Relaxed structures from a DFT study of Si3Ge (P-4m2) with Al on 1.04% of the Si sites (3.8×10²⁰ cm⁻³); ordered alloy, periodic array of neutral dopants, site beside 2 Si and 2 Ge, at the undoped r2SCAN lattice

They can include metastable forms, forms that only their symmetry keeps from distorting, and reference structures, such as a clean host or a free molecule. Many lattices were held, and may come from another functional.

A doped cell (1 Al, 32 Ge and 95 Si atoms), relaxed in r2SCAN on the undoped crystal's lattice:
128
Lattice="7.7711 7.7711 10.9852 7.7711 -7.7711 -10.9852 -7.7711 7.7711 -10.9852" pbc="T T T"
Si 1.939 -1.936 -19.226
Si 1.961 0.005 -17.873
Ge 3.884 -3.884 -16.477
Ge 0 0.002 -16.489
Ge 3.889 -0.008 -16.469
Si 3.889 -1.942 -15.072
Si 0 1.943 -15.081
Si 3.886 1.943 -15.075
Si 5.829 -5.828 -13.727
Si 1.943 -1.943 -13.733
Si 5.823 -1.942 -13.736
Si -1.941 1.943 -13.733
Si 1.941 1.943 -13.733
Si 5.838 -3.873 -12.393
Si 1.943 0 -12.388
Si 5.83 -0.001 -12.387
Si -1.943 3.886 -12.388
Si 1.943 3.886 -12.388
Si 5.83 3.886 -12.387
Ge 3.894 -3.89 -10.986
Ge 0 -0.001 -10.984
Ge 3.886 -0.001 -10.985
Ge 7.771 0.006 -10.98
Ge -3.886 3.887 -10.985
Ge 0 3.887 -10.984
Ge 3.886 3.887 -10.985
Ge 7.771 3.879 -10.98
Al 7.771 -5.828 -9.57
Si 3.889 -1.946 -9.584
Si 7.771 -1.942 -9.599
Si 0 1.943 -9.581
Si 3.887 1.943 -9.583
Si 7.771 1.943 -9.584
Si -3.889 5.832 -9.584
Si 0 5.831 -9.582
Si 3.889 5.832 -9.584
Si 7.771 5.827 -9.599
Si 1.945 -1.943 -8.241
Si 5.832 -1.95 -8.241
Si 9.71 -1.95 -8.241
Si -1.944 1.943 -8.239
Si 1.944 1.943 -8.239
Si 5.83 1.943 -8.238
Si 9.712 1.943 -8.238
Si -1.945 5.829 -8.241
Si 1.945 5.829 -8.241
Si 5.832 5.835 -8.241
Si -5.774 9.714 -8.208
Si 5.774 9.714 -8.208
Si 5.81 -3.891 -6.888
Si 9.732 -3.891 -6.888
Si 1.944 -0.001 -6.895
Si 5.828 -0.004 -6.898
Si 9.714 -0.004 -6.898
Si -1.944 3.887 -6.895
Si 1.944 3.887 -6.895
Si 5.828 3.89 -6.898
Si 9.714 3.89 -6.898
Si -1.944 7.772 -6.895
Si 1.944 7.772 -6.895
Si 5.81 7.776 -6.888
Ge 3.882 -3.877 -5.483
Ge 7.771 -3.888 -5.503
Ge 11.66 -3.877 -5.483
Ge 0 0.001 -5.493
Ge 3.887 -0.001 -5.491
Ge 7.771 -0.001 -5.495
Ge 11.655 -0.001 -5.491
Ge 0 3.884 -5.493
Ge 3.887 3.887 -5.491
Ge 7.771 3.887 -5.495
Ge 0 7.769 -5.493
Ge 3.882 7.763 -5.483
Si 3.882 -1.943 -4.087
Si 7.771 -1.947 -4.093
Si 11.66 -1.943 -4.087
Si 0 1.943 -4.087
Si 3.883 1.943 -4.089
Si 7.771 1.943 -4.091
Si 11.659 1.943 -4.089
Si 0 5.827 -4.088
Si 3.882 5.829 -4.087
Si 7.771 5.833 -4.093
Si 0 9.714 -4.09
Si 3.886 9.714 -4.09
Si 1.948 -1.944 -2.751
Si 13.594 -1.944 -2.751
Si 1.948 5.829 -2.751
Si 5.828 -1.942 -2.748
Si 9.714 -1.942 -2.748
Si 1.942 1.943 -2.742
Si 5.828 1.943 -2.746
Si 9.714 1.943 -2.746
Si 5.828 5.828 -2.748
Si -1.944 9.714 -2.745
Si 1.944 9.714 -2.745
Si 1.933 -0.013 -1.408
Si 5.825 -0.001 -1.4
Si 9.717 -0.001 -1.4
Si 13.609 -0.013 -1.408
Si 1.933 3.898 -1.408
Si 5.825 3.886 -1.4
Si 9.717 3.886 -1.4
Si 1.941 7.77 -1.402
Si 5.828 7.771 -1.403
Si 1.941 11.657 -1.402
Ge 3.877 0.004 -0.001
Ge 7.771 0.003 -0.001
Ge 11.665 0.004 -0.001
Ge 0 3.906 -0.021
Ge 3.877 3.881 -0.001
Ge 7.771 3.882 -0.001
Ge 3.885 7.77 0
Ge 0 15.522 -0.021
Si 3.9 1.943 1.413
Si 7.771 1.943 1.406
Si 11.642 1.943 1.413
Si 3.882 5.825 1.401
Si 7.771 5.825 1.403
Si 3.884 9.714 1.402
Si 5.838 1.943 2.742
Si 9.704 1.943 2.742
Si 5.826 5.828 2.745
Si 5.827 3.885 4.09
Si 9.715 3.885 4.09
Si 5.827 7.77 4.09
Ge 7.771 3.888 5.492
Si 7.771 5.83 6.897

A doped cell (1 Al, 32 Ge and 95 Si atoms), relaxed in r2SCAN on the undoped crystal's lattice:
128
Lattice="7.7711 7.7711 10.9852 7.7711 -7.7711 -10.9852 -7.7711 7.7711 -10.9852" pbc="T T T"
Si 1.943 -0.047 -17.856
Ge 3.881 -0.016 -16.471
Si 3.892 -1.945 -15.068
Si 0.001 1.943 -15.083
Si 3.885 1.943 -15.083
Si 1.943 -1.942 -13.732
Si 5.826 -1.945 -13.732
Si -1.94 1.943 -13.733
Si 1.943 1.943 -13.737
Si 5.825 1.943 -13.733
Si 5.826 -3.879 -12.395
Si 1.943 0.002 -12.389
Si 5.829 -0.001 -12.389
Si -1.944 3.887 -12.389
Si 1.943 3.883 -12.389
Si 5.829 3.887 -12.389
Ge 3.886 -3.887 -10.985
Ge 7.755 -3.89 -10.992
Ge 0 -0.001 -10.986
Ge 3.886 -0.001 -10.986
Ge 7.77 -0.003 -10.983
Ge -3.885 3.889 -10.983
Ge 0 3.886 -10.986
Ge 3.886 3.886 -10.986
Ge 7.77 3.889 -10.983
Si 7.724 -5.828 -9.607
Si 3.887 -1.943 -9.582
Si 7.775 -1.948 -9.582
Si -0.001 1.943 -9.583
Si 3.887 1.943 -9.583
Si 7.773 1.943 -9.583
Si -3.889 5.834 -9.582
Si -0.001 5.829 -9.582
Si 3.887 5.829 -9.582
Si 7.775 5.834 -9.582
Si 5.831 -1.945 -8.239
Si 9.714 -1.928 -8.226
Si 1.943 1.943 -8.239
Si 5.83 1.943 -8.238
Si 9.714 1.943 -8.236
Si -1.945 5.831 -8.239
Si 1.943 5.83 -8.239
Si 5.831 5.831 -8.239
Si 9.714 5.813 -8.226
Si 5.834 -3.889 -6.896
Si 9.714 -3.838 -6.871
Si 1.943 -0.001 -6.895
Si 5.829 -0.001 -6.896
Si 9.714 0.011 -6.9
Si -1.943 3.887 -6.896
Si 1.943 3.887 -6.895
Si 5.829 3.887 -6.896
Si 9.714 3.874 -6.9
Si -1.948 7.775 -6.896
Si 1.943 7.773 -6.894
Si 5.834 7.775 -6.896
Ge 3.889 -3.885 -5.495
Ge 7.776 -3.87 -5.486
Ge 11.652 -3.87 -5.486
Ge -0.001 0 -5.492
Ge 3.886 0 -5.492
Ge 7.772 -0.001 -5.493
Ge -3.887 3.886 -5.493
Ge -0.001 3.886 -5.492
Ge 3.886 3.886 -5.492
Ge 7.772 3.886 -5.493
Ge -0.003 7.77 -5.495
Ge 3.889 7.77 -5.495
Ge 7.776 7.755 -5.486
Si 3.887 -1.944 -4.088
Si 7.764 -1.94 -4.083
Si 11.663 -1.94 -4.083
Si 0.002 1.943 -4.089
Si 3.883 1.943 -4.089
Si 7.769 1.943 -4.091
Si 11.658 1.943 -4.091
Si -0.001 5.829 -4.088
Si 3.887 5.829 -4.088
Si 7.764 5.826 -4.083
Si -0.001 9.714 -4.091
Si 3.886 9.714 -4.091
Si 1.943 -1.94 -2.745
Si 5.83 -1.941 -2.746
Si 9.714 -1.944 -2.747
Si 13.597 -1.941 -2.746
Si -1.942 1.943 -2.746
Si 1.943 1.943 -2.741
Si 5.827 1.943 -2.746
Si 9.714 1.943 -2.746
Si 1.943 5.825 -2.745
Si 5.83 5.826 -2.746
Si 1.943 9.714 -2.746
Si 1.943 0.001 -1.394
Si 5.831 -0.007 -1.41
Si 9.714 -0.002 -1.402
Si 13.597 -0.007 -1.41
Si 1.943 3.885 -1.394
Si 5.831 3.892 -1.41
Si 9.714 3.887 -1.402
Si 1.943 7.77 -1.402
Si 5.827 7.77 -1.404
Si 1.943 11.657 -1.402
Ge 3.901 0.005 -0.007
Ge 7.77 0.001 0
Ge 11.657 0.001 0
Ge 15.527 0.005 -0.007
Ge 3.901 3.881 -0.007
Ge 7.77 3.884 0
Ge 3.886 7.768 0.002
Si 3.933 1.943 1.378
Si 7.782 1.943 1.407
Si 11.646 1.943 1.407
Si 3.882 5.823 1.404
Si 7.77 5.828 1.403
Si 3.883 9.714 1.402
Al 1.943 1.943 2.746
Si 5.843 1.943 2.734
Si 9.714 1.943 2.744
Si 13.584 1.943 2.733
Si 5.826 5.826 2.746
Si 9.714 5.826 2.746
Si 5.826 9.714 2.747
Si 5.823 3.882 4.089
Si 9.714 3.883 4.091
Si 5.828 7.77 4.089
Ge 7.768 3.886 5.49
Ge 3.884 7.77 5.492
Si 7.77 5.827 6.897
